Relaxed structures from a DFT study of interstitial Fe at the Frank partial of interstitial type in Si (Fd-3m)

They can include metastable forms and reference structures, such as a clean host or a free molecule. Learned potentials proposed many of the starting structures, and made any amorphous part.

The defect in the dipole's cell (FeSi624, net moment 2 μB), relaxed in r2SCAN:
625
Lattice="20.0514 -20.3168 -0.0005 20.2121 20.3168 -0.0013 0 0 15.3992" pbc="T T T"
Si 25.358 -12.398 0.019
Si 18.647 -9.76 0.02
Si 14.125 -9.149 0.007
Si 20.895 -9.017 0.038
Si 14.137 -6.761 0.044
Si 25.573 6.786 0.041
Si 18.799 9.02 0.037
Si 25.584 9.18 0.003
Si 21.048 9.77 0.017
Si 14.332 12.403 0.017
Si 25.371 -10.056 0.055
Si 27.656 -9.53 0.097
Si 27.65 -7.15 0.108
Si 20.914 -6.669 0.075
Si 29.917 -6.579 0.114
Si 23.192 -5.992 0.092
Si 16.371 -5.893 0.067
Si 29.937 -4.189 0.14
Si 23.23 -3.622 0.128
Si 16.383 -3.515 0.116
Si 25.513 -2.934 0.144
Si 11.798 -2.81 0.121
Si 18.662 -2.737 0.123
Si 21.045 2.749 0.123
Si 28.006 2.891 0.15
Si 23.327 3.528 0.112
Si 16.455 3.604 0.136
Si 23.338 5.91 0.064
Si 16.498 5.98 0.096
Si 9.778 6.558 0.129
Si 18.777 6.669 0.076
Si 12.043 7.138 0.115
Si 12.039 9.519 0.096
Si 14.321 10.058 0.055
Si 25.449 -0.524 0.247
Si 18.712 -0.365 0.187
Si 27.734 0.008 0.227
Si 20.988 0.377 0.183
Si 14.168 2.893 0.164
Si 9.759 4.162 0.175
Si 14.174 0.473 0.277
Si 11.913 -0.295 0.425
Fe 29.357 1.182 1.205
Si 8.295 -1.337 1.474
Si 6.007 -1.135 1.6
Si 33.699 -1.131 1.644
Si 33.79 1.129 1.624
Si 31.554 1.486 1.601
Si 35.822 -1.945 1.737
Si 5.95 1.126 1.657
Si 3.84 1.955 1.743
Si 37.808 1.984 1.74
Si 22.078 18.35 1.735
Si 19.742 -19.146 1.755
Si 17.563 -15.991 1.844
Si 6.383 -4.764 1.843
Si 8.501 -3.632 1.842
Si 22.126 16.008 1.837
Si 19.93 19.159 1.753
Si 24.118 -16.063 1.872
Si 19.758 -15.202 1.859
Si 26.443 -13.255 1.943
Si 13.102 -13.162 1.88
Si 19.756 -12.871 1.901
Si 15.283 -12.208 1.897
Si 21.991 -12.146 1.921
Si 15.282 -9.856 1.931
Si 10.811 -9.563 1.897
Si 17.508 -9.009 1.949
Si 10.855 -7.186 1.892
Si 33.32 -4.72 1.89
Si 35.619 -4.247 1.868
Si 31.227 3.768 1.892
Si 6.363 4.737 1.899
Si 33.349 4.84 1.861
Si 28.848 7.231 1.894
Si 22.197 9.03 1.945
Si 28.887 9.606 1.898
Si 24.425 9.889 1.925
Si 17.703 12.155 1.917
Si 24.43 12.247 1.888
Si 19.937 12.884 1.897
Si 26.612 13.228 1.868
Si 13.247 13.267 1.939
Si 19.932 15.215 1.854
Si 28.741 -10.445 2.025
Si 22.011 -9.811 1.96
Si 24.287 -9.186 1.982
Si 31 -7.503 2.028
Si 24.309 -6.823 2.015
Si 17.521 -6.65 1.988
Si 26.591 -6.206 2.037
Si 12.977 -6.026 1.973
Si 19.783 -5.88 2.004
Si 12.966 -3.591 2.036
Si 19.815 -3.516 2.044
Si 15.228 -2.735 2.048
Si 24.489 2.75 2.04
Si 19.89 3.529 2.044
Si 26.747 3.626 2.028
Si 19.921 5.893 2.004
Si 26.728 6.061 1.976
Si 13.11 6.204 2.043
Si 22.184 6.668 1.985
Si 15.39 6.827 2.018
Si 8.696 7.493 2.038
Si 15.41 9.191 1.981
Si 17.685 9.819 1.959
Si 10.957 10.437 2.024
Si 26.631 -3.798 2.069
Si 28.924 -3.186 2.115
Si 22.104 -2.79 2.057
Si 22.131 -0.412 2.113
Si 17.572 0.422 2.119
Si 17.6 2.799 2.063
Si 10.793 3.155 2.135
Si 13.072 3.798 2.08
Si 15.305 -0.34 2.174
Si 24.4 0.352 2.165
Si 10.874 0.718 2.425
Si 28.861 -0.77 2.457
Si 8.822 -0.069 3.336
Si 30.872 0.128 3.386
Si 5.028 -1.925 3.547
Si 32.536 -1.564 3.588
Si 7.149 1.595 3.578
Si 34.682 1.959 3.589
Si 20.755 -18.343 3.686
Si 2.872 -1.159 3.651
Si 36.825 -1.142 3.665
Si 2.84 1.154 3.667
Si 36.826 1.173 3.667
Si 18.914 18.355 3.681
Si 20.833 -16.001 3.78
Si 23.05 -15.264 3.8
Si 16.482 -15.218 3.78
Si 23.08 -12.951 3.842
Si 16.44 -12.897 3.818
Si 18.651 -12.094 3.832
Si 11.957 -10.217 3.825
Si 9.706 -6.534 3.807
Si 5.178 -4.213 3.758
Si 9.725 -4.145 3.791
Si 32.244 -3.858 3.815
Si 7.446 3.88 3.82
Si 29.971 4.213 3.822
Si 34.527 4.249 3.774
Si 29.987 6.593 3.821
Si 32.129 7.739 3.808
Si 27.739 10.261 3.823
Si 21.05 12.111 3.825
Si 27.782 12.623 3.8
Si 23.262 12.92 3.809
Si 16.612 12.959 3.839
Si 23.223 15.242 3.767
Si 16.64 15.274 3.796
Si 18.856 16.012 3.775
Si 25.36 -12.395 3.869
Si 25.374 -10.052 3.905
Si 18.653 -9.754 3.871
Si 27.659 -9.524 3.946
Si 14.119 -9.156 3.859
Si 20.901 -9.008 3.888
Si 14.134 -6.765 3.895
Si 20.925 -6.658 3.925
Si 23.204 -5.972 3.942
Si 16.369 -5.895 3.917
Si 23.336 5.912 3.913
Si 16.498 5.98 3.946
Si 18.777 6.669 3.925
Si 25.568 6.797 3.895
Si 18.799 9.02 3.886
Si 25.581 9.188 3.857
Si 12.04 9.519 3.945
Si 21.048 9.77 3.867
Si 14.322 10.058 3.904
Si 14.333 12.403 3.864
Si 27.656 -7.142 3.959
Si 29.923 -6.571 3.971
Si 29.939 -4.18 4.014
Si 23.247 -3.596 3.979
Si 16.383 -3.516 3.966
Si 25.535 -2.889 4.002
Si 11.798 -2.81 3.971
Si 18.661 -2.737 3.973
Si 18.712 -0.365 4.035
Si 20.989 0.377 4.031
Si 21.045 2.75 3.972
Si 27.914 2.834 3.958
Si 14.168 2.893 4.013
Si 23.327 3.529 3.959
Si 16.455 3.604 3.985
Si 9.759 4.162 4.025
Si 9.779 6.558 3.978
Si 12.044 7.138 3.964
Si 25.529 -0.467 4.113
Si 14.174 0.472 4.126
Si 11.913 -0.295 4.275
Si 27.794 0.295 4.261
Si 8.292 -1.337 5.324
Si 31.387 1.374 5.366
Si 6.004 -1.135 5.451
Si 33.731 -1.105 5.524
Si 5.948 1.126 5.508
Si 33.675 1.157 5.473
Si 19.752 -19.148 5.612
Si 35.839 -1.942 5.598
Si 3.837 1.955 5.595
Si 37.822 1.983 5.603
Si 22.077 18.349 5.585
Si 19.929 19.158 5.604
Si 24.118 -16.063 5.722
Si 17.57 -15.991 5.698
Si 19.763 -15.201 5.712
Si 13.087 -13.195 5.728
Si 15.27 -12.224 5.746
Si 10.808 -9.564 5.748
Si 10.854 -7.187 5.742
Si 6.381 -4.763 5.694
Si 33.328 -4.726 5.741
Si 35.623 -4.243 5.719
Si 8.5 -3.631 5.693
Si 31.194 3.673 5.712
Si 6.363 4.737 5.748
Si 33.316 4.796 5.705
Si 24.428 12.25 5.74
Si 19.938 12.883 5.747
Si 26.61 13.229 5.72
Si 19.933 15.215 5.705
Si 22.127 16.007 5.687
Si 26.444 -13.255 5.793
Si 19.759 -12.87 5.752
Si 21.993 -12.144 5.771
Si 15.276 -9.867 5.78
Si 22.013 -9.809 5.81
Si 24.288 -9.184 5.831
Si 17.504 -9.015 5.798
Si 17.52 -6.654 5.837
Si 12.976 -6.027 5.823
Si 26.724 6.051 5.821
Si 22.183 6.668 5.835
Si 28.836 7.234 5.752
Si 22.196 9.031 5.796
Si 15.411 9.191 5.831
Si 28.883 9.609 5.75
Si 17.686 9.818 5.808
Si 24.422 9.893 5.778
Si 17.704 12.154 5.767
Si 13.251 13.262 5.789
Si 28.742 -10.445 5.874
Si 31.003 -7.503 5.88
Si 24.309 -6.82 5.864
Si 26.59 -6.204 5.886
Si 19.782 -5.881 5.853
Si 26.625 -3.795 5.918
Si 12.966 -3.591 5.886
Si 19.814 -3.517 5.893
Si 22.102 -2.788 5.907
Si 15.227 -2.735 5.897
Si 24.479 2.748 5.893
Si 17.599 2.799 5.913
Si 19.889 3.529 5.893
Si 26.741 3.609 5.882
Si 13.074 3.797 5.929
Si 19.92 5.893 5.853
Si 13.111 6.202 5.891
Si 15.391 6.826 5.867
Si 8.696 7.493 5.888
Si 10.958 10.436 5.874
Si 28.903 -3.153 5.964
Si 22.129 -0.411 5.962
Si 15.304 -0.34 6.023
Si 17.57 0.422 5.967
Si 24.397 0.351 6.009
Si 10.794 3.154 5.984
Si 28.815 -0.71 6.265
Si 10.875 0.717 6.274
Si 8.823 -0.068 7.185
Si 30.852 0.083 7.209
Si 5.024 -1.924 7.398
Si 32.527 -1.58 7.441
Si 7.151 1.595 7.426
Si 34.65 1.946 7.42
Si 20.755 -18.344 7.544
Si 2.866 -1.159 7.504
Si 36.834 -1.141 7.525
Si 2.84 1.154 7.522
Si 36.804 1.173 7.51
Si 18.92 18.355 7.537
Si 20.835 -16.002 7.632
Si 16.471 -15.224 7.626
Si 5.177 -4.212 7.609
Si 9.725 -4.145 7.64
Si 34.515 4.237 7.619
Si 23.222 15.244 7.619
Si 16.641 15.273 7.646
Si 18.857 16.012 7.626
Si 23.05 -15.264 7.65
Si 23.081 -12.951 7.692
Si 16.434 -12.903 7.666
Si 25.36 -12.396 7.718
Si 18.647 -12.097 7.68
Si 11.955 -10.225 7.673
Si 18.651 -9.757 7.719
Si 14.117 -9.16 7.707
Si 20.899 -9.01 7.737
Si 14.133 -6.769 7.744
Si 9.705 -6.534 7.657
Si 32.247 -3.87 7.664
Si 7.446 3.879 7.67
Si 29.967 4.179 7.655
Si 29.988 6.569 7.661
Si 25.567 6.786 7.745
Si 32.124 7.728 7.654
Si 18.799 9.02 7.737
Si 25.581 9.181 7.705
Si 21.048 9.77 7.718
Si 27.737 10.26 7.674
Si 21.049 12.111 7.677
Si 14.336 12.4 7.715
Si 27.781 12.623 7.65
Si 23.26 12.922 7.661
Si 16.614 12.959 7.689
Si 25.374 -10.053 7.754
Si 27.659 -9.525 7.795
Si 27.655 -7.144 7.806
Si 20.922 -6.66 7.774
Si 29.919 -6.565 7.814
Si 23.201 -5.973 7.792
Si 16.368 -5.898 7.766
Si 23.243 -3.597 7.829
Si 16.381 -3.518 7.815
Si 11.798 -2.81 7.82
Si 18.659 -2.738 7.821
Si 21.041 2.749 7.822
Si 27.901 2.827 7.82
Si 23.321 3.53 7.813
Si 16.456 3.604 7.836
Si 23.332 5.911 7.765
Si 16.498 5.981 7.796
Si 9.779 6.557 7.827
Si 18.778 6.669 7.776
Si 12.045 7.134 7.812
Si 12.042 9.512 7.792
Si 14.323 10.056 7.753
Si 29.936 -4.167 7.852
Si 25.529 -2.889 7.851
Si 18.708 -0.366 7.883
Si 20.982 0.377 7.877
Si 14.169 2.893 7.864
Si 9.759 4.161 7.874
Si 25.518 -0.466 7.963
Si 14.174 0.473 7.976
Si 11.913 -0.295 8.124
Si 27.778 0.304 8.106
Si 8.294 -1.337 9.172
Si 31.376 1.358 9.192
Si 6.006 -1.135 9.299
Si 33.664 1.152 9.319
Si 35.829 -1.942 9.45
Si 33.718 -1.11 9.378
Si 5.952 1.126 9.358
Si 3.843 1.955 9.444
Si 22.072 18.35 9.44
Si 19.733 -19.147 9.462
Si 17.562 -15.995 9.545
Si 6.381 -4.762 9.543
Si 8.5 -3.631 9.542
Si 37.796 1.979 9.452
Si 22.125 16.009 9.538
Si 19.922 19.158 9.463
Si 24.119 -16.063 9.572
Si 19.757 -15.204 9.559
Si 26.443 -13.256 9.642
Si 13.083 -13.201 9.575
Si 19.755 -12.873 9.6
Si 15.266 -12.228 9.593
Si 21.989 -12.147 9.62
Si 15.273 -9.871 9.628
Si 10.808 -9.568 9.596
Si 17.501 -9.018 9.647
Si 10.854 -7.19 9.59
Si 33.329 -4.732 9.593
Si 35.622 -4.245 9.568
Si 31.192 3.657 9.552
Si 6.364 4.736 9.598
Si 33.309 4.79 9.55
Si 28.84 7.219 9.595
Si 22.197 9.029 9.647
Si 28.886 9.599 9.595
Si 24.424 9.888 9.628
Si 17.703 12.156 9.619
Si 24.429 12.247 9.589
Si 19.937 12.884 9.598
Si 26.609 13.231 9.569
Si 13.251 13.258 9.639
Si 19.932 15.216 9.556
Si 28.741 -10.449 9.722
Si 22.01 -9.812 9.659
Si 24.285 -9.188 9.68
Si 31.005 -7.517 9.715
Si 24.305 -6.825 9.712
Si 17.517 -6.656 9.686
Si 26.586 -6.211 9.734
Si 12.976 -6.028 9.672
Si 19.778 -5.884 9.702
Si 12.966 -3.592 9.735
Si 19.809 -3.521 9.742
Si 15.227 -2.735 9.747
Si 24.473 2.744 9.746
Si 19.893 3.529 9.747
Si 26.734 3.604 9.739
Si 19.921 5.893 9.705
Si 26.723 6.045 9.674
Si 13.111 6.203 9.742
Si 22.184 6.666 9.688
Si 15.39 6.827 9.718
Si 8.695 7.49 9.737
Si 15.41 9.191 9.682
Si 17.685 9.82 9.659
Si 10.959 10.427 9.716
Si 26.621 -3.804 9.762
Si 28.901 -3.164 9.806
Si 22.095 -2.792 9.755
Si 22.113 -0.415 9.808
Si 17.569 0.422 9.817
Si 17.601 2.799 9.765
Si 10.794 3.155 9.834
Si 13.073 3.797 9.779
Si 15.303 -0.34 9.873
Si 24.374 0.346 9.853
Si 28.815 -0.718 10.082
Si 10.876 0.717 10.124
Si 8.824 -0.069 11.035
Si 30.837 0.094 11.055
Si 5.029 -1.924 11.247
Si 32.505 -1.578 11.294
Si 7.153 1.596 11.277
Si 34.619 1.94 11.279
Si 20.756 -18.344 11.385
Si 2.874 -1.158 11.351
Si 36.808 -1.142 11.386
Si 2.841 1.154 11.367
Si 36.779 1.171 11.365
Si 18.9 18.357 11.393
Si 20.832 -16.002 11.479
Si 23.048 -15.266 11.499
Si 16.467 -15.227 11.474
Si 23.077 -12.954 11.541
Si 16.432 -12.905 11.513
Si 18.644 -12.1 11.528
Si 11.956 -10.225 11.521
Si 9.706 -6.534 11.504
Si 5.178 -4.213 11.459
Si 9.725 -4.145 11.489
Si 32.244 -3.874 11.511
Si 7.447 3.88 11.52
Si 29.972 4.171 11.5
Si 34.511 4.235 11.466
Si 29.991 6.564 11.508
Si 32.124 7.728 11.501
Si 27.74 10.258 11.519
Si 21.049 12.111 11.526
Si 27.782 12.622 11.497
Si 23.261 12.921 11.509
Si 16.611 12.961 11.541
Si 23.223 15.242 11.468
Si 16.638 15.276 11.499
Si 18.853 16.013 11.477
Si 25.357 -12.401 11.567
Si 25.37 -10.059 11.602
Si 18.648 -9.76 11.568
Si 27.654 -9.535 11.643
Si 14.117 -9.16 11.556
Si 20.895 -9.015 11.586
Si 14.133 -6.769 11.593
Si 20.917 -6.665 11.623
Si 29.92 -6.603 11.647
Si 23.195 -5.982 11.64
Si 16.367 -5.898 11.615
Si 23.338 5.909 11.618
Si 16.498 5.98 11.646
Si 18.777 6.669 11.626
Si 25.573 6.785 11.599
Si 18.799 9.02 11.587
Si 25.583 9.18 11.555
Si 12.04 9.517 11.643
Si 21.047 9.77 11.568
Si 14.322 10.058 11.605
Si 14.332 12.403 11.569
Si 27.649 -7.157 11.653
Si 29.941 -4.226 11.666
Si 23.234 -3.607 11.675
Si 16.381 -3.518 11.665
Si 25.518 -2.907 11.694
Si 11.798 -2.81 11.67
Si 18.658 -2.739 11.672
Si 18.705 -0.367 11.734
Si 20.978 0.376 11.728
Si 21.048 2.749 11.677
Si 27.907 2.809 11.669
Si 14.168 2.893 11.714
Si 23.334 3.526 11.674
Si 16.455 3.604 11.686
Si 9.759 4.162 11.724
Si 9.779 6.558 11.678
Si 12.044 7.137 11.663
Si 25.49 -0.485 11.794
Si 14.175 0.473 11.826
Si 27.738 0.269 11.903
Si 11.914 -0.295 11.974
Si 8.296 -1.338 13.023
Si 6.008 -1.135 13.149
Si 31.319 1.349 13.077
Si 5.951 1.126 13.207
Si 33.615 1.154 13.178
Si 19.743 -19.148 13.305
Si 35.786 -1.933 13.311
Si 33.663 -1.107 13.252
Si 3.841 1.955 13.292
Si 37.81 1.982 13.287
Si 22.079 18.349 13.285
Si 19.931 19.158 13.304
Si 24.118 -16.063 13.421
Si 17.562 -15.994 13.392
Si 19.756 -15.205 13.408
Si 13.086 -13.195 13.422
Si 19.753 -12.875 13.45
Si 15.269 -12.225 13.441
Si 10.81 -9.564 13.444
Si 10.854 -7.187 13.439
Si 6.383 -4.764 13.393
Si 33.321 -4.722 13.447
Si 35.615 -4.24 13.419
Si 8.501 -3.632 13.392
Si 31.195 3.662 13.403
Si 6.363 4.737 13.448
Si 33.309 4.796 13.396
Si 28.848 7.226 13.443
Si 28.887 9.602 13.442
Si 24.43 12.247 13.438
Si 19.937 12.884 13.447
Si 26.612 13.228 13.418
Si 19.932 15.216 13.405
Si 22.126 16.008 13.387
Si 26.443 -13.255 13.492
Si 21.986 -12.152 13.469
Si 15.275 -9.868 13.478
Si 22.004 -9.819 13.508
Si 24.278 -9.2 13.529
Si 17.503 -9.017 13.497
Si 17.517 -6.656 13.536
Si 12.977 -6.027 13.521
Si 26.736 6.038 13.524
Si 22.184 6.667 13.536
Si 22.197 9.03 13.496
Si 15.41 9.191 13.532
Si 17.685 9.819 13.509
Si 24.425 9.89 13.476
Si 17.703 12.155 13.467
Si 13.246 13.266 13.492
Si 28.74 -10.447 13.574
Si 31 -7.508 13.574
Si 24.293 -6.842 13.561
Si 26.571 -6.237 13.582
Si 19.779 -5.885 13.552
Si 26.602 -3.841 13.603
Si 12.966 -3.591 13.585
Si 19.81 -3.521 13.592
Si 28.893 -3.276 13.601
Si 22.097 -2.796 13.606
Si 15.227 -2.735 13.597
Si 24.501 2.74 13.606
Si 17.6 2.799 13.613
Si 19.889 3.529 13.595
Si 26.78 3.594 13.605
Si 13.073 3.798 13.629
Si 19.921 5.893 13.554
Si 13.11 6.204 13.593
Si 15.39 6.827 13.568
Si 8.695 7.492 13.587
Si 10.957 10.433 13.571
Si 22.112 -0.417 13.658
Si 15.304 -0.34 13.724
Si 24.374 0.34 13.695
Si 17.571 0.422 13.669
Si 10.794 3.155 13.684
Si 28.794 -0.89 13.767
Si 10.876 0.718 13.975
Si 8.824 -0.069 14.885
Si 30.628 0.107 14.92
Si 5.029 -1.925 15.096
Si 7.152 1.596 15.127
Si 34.654 1.96 15.087
Si 20.755 -18.343 15.234
Si 32.399 -1.524 15.155
Si 2.873 -1.159 15.2
Si 36.828 -1.14 15.217
Si 2.841 1.154 15.217
Si 36.805 1.175 15.2
Si 18.915 18.356 15.232
Si 20.832 -16.001 15.329
Si 23.048 -15.265 15.349
Si 16.471 -15.222 15.323
Si 5.178 -4.213 15.308
Si 9.726 -4.146 15.34
Si 34.512 4.248 15.314
Si 27.784 12.62 15.347
Si 23.223 15.243 15.317
Si 16.637 15.274 15.344
Si 18.854 16.013 15.325
Si 23.078 -12.952 15.392
Si 16.433 -12.901 15.363
Si 18.645 -12.099 15.379
Si 11.966 -10.204 15.371
Si 9.706 -6.535 15.355
Si 32.238 -3.842 15.363
Si 7.446 3.88 15.37
Si 30.019 4.252 15.358
Si 30.023 6.619 15.358
Si 32.148 7.76 15.352
Si 27.741 10.256 15.369
Si 21.05 12.111 15.375
Si 23.262 12.921 15.359
Si 16.611 12.96 15.388
